Relaxed structures from a DFT study of the reaction O-H* + O-AlMe(OiPr)* → (O)2Al(OiPr)* + CH4 (later ligand exchange; following O-H* + AlMe2(OiPr) → O-AlMe(OiPr)* + CH4; the grafted Al is bonded to one O and one OH of the surface) on amorphous SiO2 with 4.1 OH per nm²

They can include metastable forms and reference structures, such as a clean host or a free molecule. Learned potentials proposed many of the starting structures, and made any amorphous part.

A slab (AlC4H21O61Si29), relaxed in r2SCAN+rVV10 with the first 34 atoms held:
116
Lattice="12.0481 0 0 -0.1842 12.0409 0 0 0 27.5" pbc="T T F"
H 6.495 8.504 6
H 1.397 2.37 6.221
H 5.891 4.253 6.189
H 11.44 11.547 6.235
O 0.269 11.591 6.618
O 0.771 2.226 6.933
O 8.161 3.645 7.092
H 10.633 4.226 7.212
Si 6.606 3.958 7.436
Si 6.571 8.685 7.449
Si 0.771 0.764 7.654
O 7.192 10.182 7.743
H 2.94 4.14 7.884
Si 9.444 3.98 8.027
O 5.941 2.668 8.148
O 7.549 7.546 8.092
O 5.076 8.57 8.086
O 2.237 0.405 8.21
O 6.488 5.182 8.481
O 9.145 0.083 8.704
O 11.695 0.874 8.784
O 9.067 5.368 8.81
O 3.884 10.753 8.875
O 9.703 2.679 8.951
Si 7.654 6.183 8.968
Si 7.948 10.878 9
Si 3.326 0.06 9.347
Si 10.2 1.178 9.301
Si 4.285 9.267 9.312
O 8.806 9.659 9.647
O 2.968 8.441 9.835
O 6.863 11.426 10.101
O 5.329 9.28 10.562
O 2.308 11.819 10.685
Si 3.022 4.295 9.328
O 3.033 5.893 9.447
O 4.47 1.164 9.658
Si 5.369 2.511 9.668
O 4.386 3.742 9.991
O 1.808 3.61 10.158
O 7.317 6.407 10.54
Si 2.855 7.016 10.559
O 6.535 2.62 10.798
O 10.346 1.092 10.904
O 1.401 6.773 11.245
Si 9.202 9.477 11.214
O 11.723 3.279 11.539
O 10.689 9.991 11.51
O 4.127 7.028 11.58
Si 1.29 3.311 11.663
O 9.005 7.954 11.699
Si 7.103 11.474 11.718
O 9.038 3.174 11.774
Si 10.448 2.36 11.916
Si 4.953 8.407 11.909
Si 7.601 2.431 12.011
Si 7.654 7.095 11.952
Si 2.006 0.282 12.14
O 7.941 0.856 12.059
O 8.181 10.351 12.09
O 1.944 1.919 12.215
O 0.334 11.779 12.368
O 6.396 7.985 12.487
O 1.674 4.575 12.65
Si 1.17 6.129 12.715
O 5.869 11.265 12.741
Si 11.402 10.597 12.829
O 3.954 9.249 12.851
O 7.959 6.081 13.184
O 11.702 6.15 13.323
O 2.76 11.627 13.266
O 10.735 1.848 13.41
O 0.188 9.329 13.411
O 7.108 2.803 13.503
O 1.95 7.191 13.678
O 10.354 11.269 13.876
Si 3.373 10.286 13.955
H 4.684 3.33 14.416
H 4.263 5.763 14.402
Si 1.17 8.464 14.365
Si 5.968 11.279 14.404
Si 10.269 0.729 14.484
Si 8.259 6.572 14.7
O 8.74 1.064 14.846
Si 11.203 6.618 14.809
O 9.727 7.249 14.754
O 6.196 0.764 14.885
Si 7.339 1.904 14.876
H 3.014 3.668 14.871
O 2.286 9.496 14.882
O 4.565 10.681 14.941
O 7.21 10.437 14.97
H 7.153 9.471 15.05
C 4.054 3.784 15.182
O 7.178 7.594 15.317
C 4.398 5.251 15.365
O 0.183 7.716 15.432
H 6.382 7.052 15.56
H 11.682 4.58 15.73
O 8.377 5.249 15.71
O 5.765 5.417 15.734
O 11.232 0.966 15.771
O 11.044 5.298 15.774
H 9.307 4.998 15.91
O 7.205 2.827 16.148
H 4.192 3.231 16.117
H 2.458 5.842 16.13
C 3.513 5.921 16.404
H 3.757 6.982 16.499
H 11.023 0.498 16.581
Al 6.915 4.453 16.635
H 3.653 5.449 17.38
C 7.081 4.797 18.537
H 7.074 5.866 18.765
H 8.002 4.379 18.956
H 6.257 4.349 19.101

A slab (AlC4H21O61Si29), relaxed in r2SCAN+rVV10 with the first 34 atoms held:
116
Lattice="12.0481 0 0 -0.1842 12.0409 0 0 0 27.5" pbc="T T F"
H 6.495 8.504 6
H 1.397 2.37 6.221
H 5.891 4.253 6.189
H 11.44 11.547 6.235
O 0.269 11.591 6.618
O 0.771 2.226 6.933
O 8.161 3.645 7.092
H 10.633 4.226 7.212
Si 6.606 3.958 7.436
Si 6.571 8.685 7.449
Si 0.771 0.764 7.654
O 7.192 10.182 7.743
H 2.94 4.14 7.884
Si 9.444 3.98 8.027
O 5.941 2.668 8.148
O 7.549 7.546 8.092
O 5.076 8.57 8.086
O 2.237 0.405 8.21
O 6.488 5.182 8.481
O 9.145 0.083 8.704
O 11.695 0.874 8.784
O 9.067 5.368 8.81
O 3.884 10.753 8.875
O 9.703 2.679 8.951
Si 7.654 6.183 8.968
Si 7.948 10.878 9
Si 3.326 0.06 9.347
Si 10.2 1.178 9.301
Si 4.285 9.267 9.312
O 8.806 9.659 9.647
O 2.968 8.441 9.835
O 6.863 11.426 10.101
O 5.329 9.28 10.562
O 2.308 11.819 10.685
Si 3.021 4.293 9.327
O 3.035 5.891 9.446
O 4.47 1.163 9.658
Si 5.368 2.51 9.669
O 4.383 3.74 9.992
O 1.802 3.608 10.15
O 7.316 6.411 10.538
Si 2.86 7.016 10.557
O 6.528 2.618 10.807
O 10.337 1.088 10.904
O 1.404 6.777 11.239
Si 9.204 9.475 11.213
O 11.713 3.273 11.529
O 10.69 9.992 11.505
O 4.132 7.028 11.576
Si 1.279 3.309 11.654
O 9.006 7.954 11.702
Si 7.102 11.468 11.718
O 9.028 3.17 11.781
Si 10.44 2.357 11.916
Si 4.954 8.407 11.91
Si 7.592 2.427 12.023
Si 7.653 7.096 11.953
Si 2.004 0.284 12.138
O 7.93 0.852 12.07
O 8.186 10.351 12.09
O 1.938 1.921 12.21
O 0.332 11.782 12.367
O 6.398 7.988 12.492
O 1.654 4.576 12.639
Si 1.167 6.134 12.706
O 5.871 11.245 12.742
O 3.947 9.248 12.846
Si 11.401 10.597 12.825
O 7.957 6.072 13.177
O 11.697 6.165 13.307
O 2.76 11.63 13.265
O 10.731 1.848 13.411
O 0.189 9.33 13.403
O 7.105 2.796 13.519
O 1.947 7.188 13.678
Si 3.37 10.286 13.95
O 10.351 11.267 13.872
H 4.529 5.68 14.098
H 4.971 3.994 14.416
Si 1.17 8.466 14.358
Si 5.97 11.253 14.404
Si 10.271 0.727 14.485
H 3.286 4.508 14.555
C 4.32 4.811 14.729
Si 8.27 6.524 14.703
Si 11.209 6.626 14.798
O 9.725 7.235 14.751
O 6.208 0.736 14.886
O 8.746 1.067 14.862
Si 7.333 1.89 14.889
O 2.28 9.502 14.878
O 4.56 10.672 14.941
O 7.201 10.391 14.971
H 7.116 9.431 15.078
O 7.159 7.466 15.374
O 0.18 7.727 15.427
O 8.467 5.157 15.647
H 11.732 4.59 15.704
O 11.247 0.956 15.763
H 9.425 4.966 15.813
O 11.083 5.297 15.759
H 6.481 6.881 15.839
H 3.963 7.221 16.042
O 7.164 2.795 16.169
C 4.541 5.152 16.191
O 5.919 5.458 16.418
H 2.641 6.144 16.505
H 11.082 0.442 16.555
C 3.707 6.34 16.638
H 4.272 4.279 16.803
Al 7.224 4.374 16.848
H 3.891 6.568 17.688
C 7.957 4.514 18.638
H 8.916 3.997 18.736
H 8.114 5.553 18.94
H 7.291 4.068 19.383

A slab (AlC4H21O61Si29), relaxed in r2SCAN+rVV10 with the first 34 atoms held:
116
Lattice="12.0481 0 0 -0.1842 12.0409 0 0 0 27.5" pbc="T T F"
H 6.495 8.504 6
H 1.397 2.37 6.221
H 5.891 4.253 6.189
H 11.44 11.547 6.235
O 0.269 11.591 6.618
O 0.771 2.226 6.933
O 8.161 3.645 7.092
H 10.633 4.226 7.212
Si 6.606 3.958 7.436
Si 6.571 8.685 7.449
Si 0.771 0.764 7.654
O 7.192 10.182 7.743
H 2.94 4.14 7.884
Si 9.444 3.98 8.027
O 5.941 2.668 8.148
O 7.549 7.546 8.092
O 5.076 8.57 8.086
O 2.237 0.405 8.21
O 6.488 5.182 8.481
O 9.145 0.083 8.704
O 11.695 0.874 8.784
O 9.067 5.368 8.81
O 3.884 10.753 8.875
O 9.703 2.679 8.951
Si 7.654 6.183 8.968
Si 7.948 10.878 9
Si 3.326 0.06 9.347
Si 10.2 1.178 9.301
Si 4.285 9.267 9.312
O 8.806 9.659 9.647
O 2.968 8.441 9.835
O 6.863 11.426 10.101
O 5.329 9.28 10.562
O 2.308 11.819 10.685
Si 3.02 4.294 9.327
O 3.035 5.891 9.447
O 4.47 1.163 9.658
Si 5.368 2.511 9.67
O 4.382 3.74 9.991
O 1.801 3.608 10.149
O 7.317 6.41 10.539
Si 2.86 7.016 10.558
O 6.528 2.621 10.807
O 10.339 1.09 10.904
O 1.404 6.778 11.241
Si 9.204 9.476 11.212
O 11.714 3.277 11.532
O 10.692 9.99 11.501
O 4.131 7.028 11.578
Si 1.281 3.31 11.654
O 9.006 7.954 11.701
Si 7.103 11.471 11.718
O 9.03 3.172 11.781
Si 10.441 2.359 11.915
Si 4.954 8.408 11.911
Si 7.592 2.43 12.023
Si 7.654 7.096 11.953
Si 2.005 0.285 12.138
O 7.932 0.855 12.066
O 8.188 10.353 12.089
O 1.937 1.921 12.208
O 0.335 11.778 12.367
O 6.398 7.988 12.491
O 1.664 4.575 12.637
Si 1.174 6.131 12.709
O 5.872 11.25 12.744
O 3.95 9.25 12.849
Si 11.405 10.592 12.821
O 7.96 6.076 13.18
O 11.704 6.159 13.312
O 2.763 11.634 13.264
O 10.734 1.847 13.409
O 0.191 9.323 13.397
O 7.106 2.798 13.519
O 1.954 7.188 13.678
O 10.355 11.258 13.872
Si 3.372 10.29 13.951
H 4.249 5.231 14.15
Si 1.174 8.465 14.357
Si 5.972 11.259 14.406
Si 10.278 0.72 14.479
Si 8.273 6.54 14.702
O 9.732 7.241 14.75
O 8.752 1.06 14.85
H 4.558 3.627 14.835
Si 11.213 6.625 14.8
O 6.211 0.742 14.89
Si 7.344 1.891 14.887
O 2.278 9.507 14.876
O 4.562 10.677 14.942
H 2.963 4.367 15.008
C 4.036 4.571 14.995
O 7.202 10.397 14.972
H 7.121 9.435 15.072
O 7.171 7.503 15.36
O 0.186 7.726 15.427
H 11.714 4.58 15.693
O 8.453 5.184 15.665
H 4.005 7.239 15.708
O 11.257 0.95 15.756
H 9.405 4.98 15.836
O 11.08 5.299 15.764
H 6.46 6.924 15.77
O 7.196 2.795 16.17
C 4.478 5.224 16.293
O 5.887 5.447 16.265
H 11.218 0.318 16.475
C 3.789 6.555 16.534
H 2.705 6.434 16.595
Al 7.17 4.39 16.812
H 4.243 4.548 17.129
H 4.139 7.009 17.462
C 7.751 4.571 18.653
H 8.704 4.069 18.841
H 7.867 5.617 18.95
H 7.028 4.127 19.344

A slab (AlC4H21O61Si29), relaxed in r2SCAN+rVV10 with the first 34 atoms held:
116
Lattice="12.0481 0 0 -0.1842 12.0409 0 0 0 27.5" pbc="T T F"
H 6.495 8.504 6
H 1.397 2.37 6.221
H 5.891 4.253 6.189
H 11.44 11.547 6.236
O 0.269 11.59 6.618
O 0.771 2.226 6.933
O 8.161 3.645 7.092
H 10.634 4.226 7.212
Si 6.606 3.958 7.436
Si 6.571 8.685 7.449
Si 0.771 0.764 7.654
O 7.192 10.182 7.744
H 2.94 4.14 7.884
Si 9.444 3.98 8.027
O 5.941 2.668 8.148
O 7.549 7.546 8.092
O 5.076 8.57 8.086
O 2.237 0.405 8.21
O 6.488 5.182 8.481
O 9.145 0.083 8.704
O 11.695 0.874 8.784
O 9.067 5.368 8.81
O 3.884 10.753 8.875
O 9.703 2.679 8.951
Si 7.654 6.183 8.968
Si 7.948 10.878 9
Si 3.326 0.06 9.346
Si 10.2 1.178 9.301
Si 4.285 9.267 9.312
O 8.806 9.659 9.647
O 2.968 8.441 9.835
O 6.863 11.426 10.101
O 5.329 9.28 10.562
O 2.308 11.819 10.685
Si 2.999 4.286 9.33
O 2.986 5.882 9.457
O 4.476 1.165 9.665
Si 5.365 2.523 9.68
O 4.376 3.752 9.985
O 1.798 3.559 10.148
O 7.306 6.445 10.522
Si 2.847 7.015 10.569
O 10.309 1.072 10.904
O 6.499 2.657 10.867
Si 9.222 9.494 11.208
O 1.411 6.787 11.283
O 10.718 9.982 11.479
O 11.726 3.221 11.562
O 4.149 7.014 11.554
Si 1.296 3.28 11.669
O 9.003 7.984 11.712
Si 7.095 11.47 11.709
O 9.033 3.165 11.788
Si 10.437 2.327 11.929
Si 7.647 7.13 11.93
Si 4.945 8.399 11.905
Si 2.018 0.263 12.149
O 7.874 0.864 12.089
Si 7.596 2.443 12.056
O 8.226 10.4 12.097
O 1.961 1.896 12.227
O 0.341 11.764 12.365
O 6.401 8.018 12.49
O 1.689 4.55 12.621
Si 1.164 6.093 12.736
O 5.856 11.214 12.716
O 3.924 9.221 12.839
Si 11.474 10.523 12.802
O 7.946 6.068 13.103
O 11.689 6.133 13.299
O 0.272 9.255 13.32
O 2.755 11.586 13.279
O 10.67 1.772 13.415
O 7.245 2.778 13.634
O 1.962 7.109 13.734
O 10.441 11.141 13.906
Si 3.332 10.225 13.966
Si 1.151 8.382 14.377
Si 5.928 11.209 14.367
Si 10.336 0.604 14.482
H 7.63 4.285 14.635
Si 8.195 6.428 14.669
H 8.018 10.53 14.739
O 8.754 0.744 14.787
O 6.208 0.687 14.873
Si 7.447 1.715 14.928
Si 11.257 6.41 14.871
O 9.707 6.889 14.916
O 2.257 9.44 14.897
O 7.117 10.226 14.902
O 4.554 10.613 14.934
H 7.137 8.376 15.21
O 7.927 4.921 15.327
O 7.149 7.414 15.356
O 0.102 7.691 15.401
O 11.503 5.079 15.712
O 11.25 0.768 15.799
H 11.24 1.614 16.257
O 7.485 2.546 16.26
H 10.802 4.697 16.322
Al 8.004 4.029 16.994
O 9.729 4.066 17.297
H 0.113 3.231 17.928
H 5.832 4.93 17.96
C 6.861 4.85 18.321
H 11.602 5.72 18.333
H 10.98 1.994 18.434
C 10.288 4.032 18.621
H 7.187 5.861 18.581
C 11.385 2.983 18.658
H 9.99 6.147 18.935
C 10.795 5.413 19.001
H 9.497 3.743 19.327
H 6.824 4.279 19.253
H 11.852 2.938 19.643
H 11.176 5.413 20.024

A slab (AlC3H17O61Si29), relaxed in r2SCAN+rVV10 with the first 34 atoms held:
111
Lattice="12.0481 0 0 -0.1842 12.0409 0 0 0 27.5" pbc="T T F"
H 6.495 8.504 6
H 1.397 2.37 6.221
H 5.891 4.253 6.189
H 11.44 11.547 6.236
O 0.269 11.59 6.618
O 0.771 2.226 6.933
O 8.161 3.645 7.092
H 10.634 4.226 7.212
Si 6.606 3.958 7.436
Si 6.571 8.685 7.449
Si 0.771 0.764 7.654
O 7.192 10.182 7.744
H 2.94 4.14 7.884
Si 9.444 3.98 8.027
O 5.941 2.668 8.148
O 7.549 7.546 8.092
O 5.076 8.57 8.086
O 2.237 0.405 8.21
O 6.488 5.182 8.481
O 9.145 0.083 8.704
O 11.695 0.874 8.784
O 9.067 5.368 8.81
O 3.884 10.753 8.875
O 9.703 2.679 8.951
Si 7.654 6.183 8.968
Si 7.948 10.878 9
Si 3.326 0.06 9.346
Si 10.2 1.178 9.301
Si 4.285 9.267 9.312
O 8.806 9.659 9.647
O 2.968 8.441 9.835
O 6.863 11.426 10.101
O 5.329 9.28 10.562
O 2.308 11.819 10.685
Si 3.018 4.293 9.331
O 3.048 5.889 9.47
O 4.476 1.161 9.664
Si 5.364 2.516 9.659
O 4.382 3.741 9.992
O 1.813 3.58 10.15
O 7.321 6.376 10.55
Si 2.853 7.022 10.573
O 6.559 2.67 10.751
O 10.399 1.097 10.895
O 1.403 6.774 11.249
Si 9.175 9.473 11.225
O 10.674 9.934 11.535
O 11.746 3.28 11.561
O 4.109 7.067 11.612
Si 1.31 3.296 11.667
O 8.978 7.951 11.701
Si 7.124 11.537 11.713
O 9.095 3.207 11.77
O 8.051 0.899 11.871
Si 10.485 2.351 11.919
Si 7.655 2.452 11.918
Si 4.958 8.427 11.926
Si 7.639 7.081 11.959
Si 1.986 0.258 12.135
O 8.153 10.365 12.112
O 1.931 1.89 12.223
O 0.324 11.719 12.312
O 6.405 8.005 12.47
O 1.706 4.558 12.633
Si 1.164 6.098 12.709
Si 11.479 10.488 12.818
O 5.926 11.549 12.818
O 4.07 9.319 12.927
O 11.675 6.157 13.228
O 7.903 6.135 13.259
O 2.696 11.587 13.281
O 10.752 1.785 13.407
O 7.13 2.723 13.418
O 0.28 9.238 13.384
O 1.986 7.102 13.698
O 10.504 11.145 13.941
Si 3.364 10.297 14.01
Si 10.332 0.61 14.441
Si 1.188 8.345 14.401
O 8.717 0.696 14.53
Si 5.917 11.53 14.479
Si 11.096 6.496 14.732
Si 8.201 6.821 14.713
O 9.711 7.37 14.686
Si 7.624 1.906 14.756
O 2.32 9.406 14.905
H 7.944 10.785 14.914
O 7.04 10.459 15.005
O 4.51 10.913 14.966
O 6.326 0.969 15.126
H 7.038 8.777 15.097
O 7.1 7.813 15.277
O 10.714 5.114 15.446
O 0.15 7.548 15.394
O 8.305 2.953 15.736
O 11.058 0.81 15.865
O 8.131 5.59 15.879
Al 9.4 4.234 16.211
H 7.235 5.405 16.188
H 10.744 1.469 16.492
H 0.39 3.616 17.179
O 9.859 3.823 17.793
C 0.159 3.581 18.245
H 11.108 5.414 18.243
H 0.026 2.537 18.543
C 10.94 4.367 18.54
H 1.011 3.987 18.794
C 10.578 4.331 20.013
H 9.663 4.894 20.197
H 10.414 3.298 20.329
H 11.377 4.758 20.621

A slab (AlC3H17O61Si29), relaxed in r2SCAN+rVV10 with the first 34 atoms held:
111
Lattice="12.0481 0 0 -0.1842 12.0409 0 0 0 27.5" pbc="T T F"
H 6.495 8.504 6
H 1.397 2.37 6.221
H 5.891 4.253 6.189
H 11.44 11.547 6.236
O 0.269 11.59 6.618
O 0.771 2.226 6.933
O 8.161 3.645 7.092
H 10.634 4.226 7.212
Si 6.606 3.958 7.436
Si 6.571 8.685 7.449
Si 0.771 0.764 7.654
O 7.192 10.182 7.744
H 2.94 4.14 7.884
Si 9.444 3.98 8.027
O 5.941 2.668 8.148
O 7.549 7.546 8.092
O 5.076 8.57 8.086
O 2.237 0.405 8.21
O 6.488 5.182 8.481
O 9.145 0.083 8.704
O 11.695 0.874 8.784
O 9.067 5.368 8.81
O 3.884 10.753 8.875
O 9.703 2.679 8.951
Si 7.654 6.183 8.968
Si 7.948 10.878 9
Si 3.326 0.06 9.346
Si 10.2 1.178 9.301
Si 4.285 9.267 9.312
O 8.806 9.659 9.647
O 2.968 8.441 9.835
O 6.863 11.426 10.101
O 5.329 9.28 10.562
O 2.308 11.819 10.685
Si 3.022 4.292 9.331
O 3.03 5.888 9.481
O 4.474 1.164 9.664
Si 5.367 2.517 9.663
O 4.392 3.749 9.989
O 1.826 3.561 10.145
O 7.317 6.377 10.547
Si 2.844 7.024 10.582
O 6.554 2.661 10.769
O 10.403 1.099 10.893
Si 9.174 9.472 11.225
O 1.398 6.779 11.27
O 11.75 3.294 11.54
O 10.674 9.928 11.539
O 4.106 7.069 11.614
Si 1.314 3.291 11.661
O 8.977 7.95 11.695
Si 7.125 11.54 11.713
O 9.096 3.212 11.753
O 8.059 0.897 11.88
Si 10.49 2.366 11.901
Si 7.661 2.452 11.93
Si 4.957 8.427 11.926
Si 7.638 7.081 11.954
Si 1.986 0.251 12.137
O 8.152 10.365 12.111
O 1.92 1.882 12.224
O 0.328 11.701 12.321
O 6.406 8.006 12.467
O 1.724 4.551 12.624
Si 1.17 6.084 12.727
Si 11.477 10.475 12.826
O 5.923 11.558 12.813
O 4.073 9.318 12.931
O 7.905 6.133 13.247
O 11.69 6.109 13.272
O 2.701 11.584 13.283
O 10.77 1.795 13.381
O 7.172 2.726 13.441
O 0.27 9.224 13.401
O 1.991 7.094 13.713
O 10.498 11.141 13.945
Si 3.369 10.295 14.014
Si 10.363 0.631 14.417
Si 1.188 8.334 14.414
Si 5.924 11.537 14.474
O 8.753 0.699 14.559
Si 8.204 6.816 14.702
O 9.722 7.345 14.68
Si 7.657 1.911 14.787
Si 11.101 6.464 14.772
H 7.957 10.786 14.845
O 2.319 9.406 14.907
O 7.056 10.464 14.98
O 4.519 10.915 14.966
O 6.351 0.968 15.128
H 7.056 8.791 15.07
O 7.117 7.829 15.261
O 0.155 7.536 15.414
O 10.707 5.101 15.517
O 11.153 1.013 15.775
O 8.321 2.946 15.786
O 8.099 5.596 15.86
Al 9.362 4.259 16.291
H 7.246 5.553 16.307
H 11.026 0.497 16.571
H 0.153 3.732 17.674
O 9.574 4.143 17.967
H 10.878 5.693 18.391
C 11.838 3.807 18.701
C 10.605 4.694 18.768
H 11.587 2.804 19.055
H 0.595 4.202 19.323
C 10.086 4.838 20.187
H 9.203 5.477 20.209
H 9.806 3.857 20.577
H 10.845 5.271 20.841

A slab (AlC3H17O61Si29), relaxed in r2SCAN+rVV10 with the first 34 atoms held:
111
Lattice="12.0481 0 0 -0.1842 12.0409 0 0 0 27.5" pbc="T T F"
H 6.495 8.504 6
H 1.397 2.37 6.221
H 5.891 4.253 6.189
H 11.44 11.547 6.236
O 0.269 11.59 6.618
O 0.771 2.226 6.933
O 8.161 3.645 7.092
H 10.634 4.226 7.212
Si 6.606 3.958 7.436
Si 6.571 8.685 7.449
Si 0.771 0.764 7.654
O 7.192 10.182 7.744
H 2.94 4.14 7.884
Si 9.444 3.98 8.027
O 5.941 2.668 8.148
O 7.549 7.546 8.092
O 5.076 8.57 8.086
O 2.237 0.405 8.21
O 6.488 5.182 8.481
O 9.145 0.083 8.704
O 11.695 0.874 8.784
O 9.067 5.368 8.81
O 3.884 10.753 8.875
O 9.703 2.679 8.951
Si 7.654 6.183 8.968
Si 7.948 10.878 9
Si 3.326 0.06 9.346
Si 10.2 1.178 9.301
Si 4.285 9.267 9.312
O 8.806 9.659 9.647
O 2.968 8.441 9.835
O 6.863 11.426 10.101
O 5.329 9.28 10.562
O 2.308 11.819 10.685
Si 3.009 4.296 9.333
O 3.003 5.891 9.47
O 4.477 1.163 9.663
Si 5.366 2.517 9.667
O 4.381 3.745 9.99
O 1.798 3.59 10.152
O 7.315 6.452 10.528
Si 2.848 7.023 10.584
O 6.555 2.64 10.787
O 10.343 1.096 10.902
Si 9.208 9.48 11.214
O 1.42 6.786 11.315
O 10.687 10.017 11.483
O 11.746 3.261 11.591
O 4.142 7.031 11.577
Si 1.323 3.314 11.682
O 9.004 7.969 11.732
Si 7.1 11.476 11.705
Si 10.489 2.322 11.949
O 9.062 3.163 11.906
Si 4.949 8.413 11.916
O 7.967 0.85 12.006
Si 7.594 2.409 12.011
Si 7.638 7.123 11.956
Si 2.024 0.29 12.143
O 8.183 10.358 12.108
O 1.982 1.922 12.216
O 0.337 11.812 12.357
O 6.396 8.013 12.51
O 1.746 4.569 12.643
O 5.867 11.306 12.729
Si 1.22 6.112 12.789
O 3.943 9.269 12.833
Si 11.46 10.576 12.791
O 7.894 6.026 13.11
O 0.299 9.319 13.269
O 2.778 11.641 13.27
O 10.75 1.775 13.432
O 11.777 6.092 13.426
O 7.064 2.718 13.507
O 1.994 7.185 13.748
H 9.246 3.847 13.758
O 10.411 11.186 13.891
Si 3.368 10.287 13.958
Si 1.183 8.482 14.349
H 7.959 10.234 14.332
Si 5.96 11.238 14.388
Si 10.286 0.637 14.495
O 9.272 4.348 14.591
Si 8.561 5.908 14.563
O 8.717 0.929 14.734
O 9.76 6.958 14.789
Si 7.336 1.793 14.859
O 2.274 9.533 14.884
O 7.167 10.293 14.875
O 4.577 10.644 14.941
O 6.169 0.702 14.954
Si 11.328 6.544 14.956
O 0.125 7.869 15.399
O 11.134 0.759 15.861
O 7.69 5.666 15.876
O 11.637 5.407 16.033
O 7.363 2.735 16.134
Al 8.364 4.096 16.286
H 11.005 1.545 16.401
H 10.963 4.845 16.478
O 9.733 3.991 17.309
H -0.034 4.002 18.639
H 10.65 6.165 18.616
C 9.872 4.159 18.73
H 8.884 6.085 18.712
H 11.187 2.456 18.915
C 9.811 5.637 19.076
C 11.179 3.521 19.153
H 9.042 3.633 19.22
H 11.328 3.63 20.228
H 9.861 5.782 20.156

A slab (AlC3H17O61Si29), relaxed in r2SCAN+rVV10 with the first 34 atoms held:
111
Lattice="12.0481 0 0 -0.1842 12.0409 0 0 0 27.5" pbc="T T F"
H 6.495 8.504 6
H 1.397 2.37 6.221
H 5.891 4.253 6.189
H 11.44 11.547 6.236
O 0.269 11.59 6.618
O 0.771 2.226 6.933
O 8.161 3.645 7.092
H 10.634 4.226 7.212
Si 6.606 3.958 7.436
Si 6.571 8.685 7.449
Si 0.771 0.764 7.654
O 7.192 10.182 7.744
H 2.94 4.14 7.884
Si 9.444 3.98 8.027
O 5.941 2.668 8.148
O 7.549 7.546 8.092
O 5.076 8.57 8.086
O 2.237 0.405 8.21
O 6.488 5.182 8.481
O 9.145 0.083 8.704
O 11.695 0.874 8.784
O 9.067 5.368 8.81
O 3.884 10.753 8.875
O 9.703 2.679 8.951
Si 7.654 6.183 8.968
Si 7.948 10.878 9
Si 3.326 0.06 9.346
Si 10.2 1.178 9.301
Si 4.285 9.267 9.312
O 8.806 9.659 9.647
O 2.968 8.441 9.835
O 6.863 11.426 10.101
O 5.329 9.28 10.562
O 2.308 11.819 10.685
Si 3.005 4.295 9.333
O 2.995 5.89 9.476
O 4.472 1.164 9.659
Si 5.364 2.516 9.67
O 4.376 3.745 9.987
O 1.793 3.594 10.156
O 7.301 6.463 10.516
Si 2.85 7.025 10.586
O 6.527 2.626 10.811
O 10.355 1.097 10.903
Si 9.204 9.48 11.211
O 1.42 6.797 11.321
O 10.694 10.001 11.468
O 11.73 3.279 11.591
O 4.141 7.034 11.582
Si 1.304 3.315 11.679
O 9.007 7.969 11.728
Si 7.104 11.488 11.707
O 9.039 3.171 11.796
Si 10.451 2.352 11.93
Si 7.65 7.108 11.944
Si 4.962 8.409 11.92
O 7.965 0.858 12.036
Si 7.6 2.428 12.019
Si 2.02 0.29 12.14
O 8.184 10.362 12.102
O 1.964 1.922 12.216
O 0.337 11.803 12.358
O 6.406 7.988 12.515
O 1.725 4.571 12.648
O 5.868 11.316 12.732
Si 1.213 6.116 12.786
Si 11.446 10.577 12.778
O 3.963 9.264 12.851
O 7.947 5.969 13.042
O 0.271 9.319 13.297
O 2.774 11.635 13.264
O 10.718 1.808 13.421
O 11.758 6.1 13.417
O 7.098 2.74 13.527
O 1.971 7.181 13.766
O 10.374 11.198 13.843
Si 3.377 10.293 13.96
Si 1.174 8.489 14.36
H 7.974 10.277 14.377
Si 5.964 11.269 14.39
Si 10.292 0.646 14.471
Si 8.538 5.862 14.523
H 10.214 4.199 14.715
O 9.25 4.31 14.722
O 8.746 0.947 14.81
O 9.715 6.944 14.787
Si 7.37 1.83 14.881
Si 11.291 6.574 14.925
O 2.278 9.53 14.885
O 7.159 10.308 14.886
O 4.574 10.682 14.945
O 6.199 0.732 14.955
O 0.107 7.861 15.415
O 7.523 5.668 15.733
O 11.224 0.704 15.789
O 11.515 5.299 15.898
O 7.375 2.745 16.186
Al 8.235 4.198 16.37
H 11.052 1.364 16.463
H 10.907 5.111 16.646
O 9.465 4.389 17.544
H 9.705 1.785 18.08
H 11.317 2.567 18.178
C 10.345 2.448 18.668
C 9.691 3.81 18.83
H 11.517 4.901 19.163
H 8.724 3.679 19.332
H 10.517 1.974 19.636
C 10.544 4.765 19.642
H 10.058 5.738 19.718
H 10.71 4.377 20.648
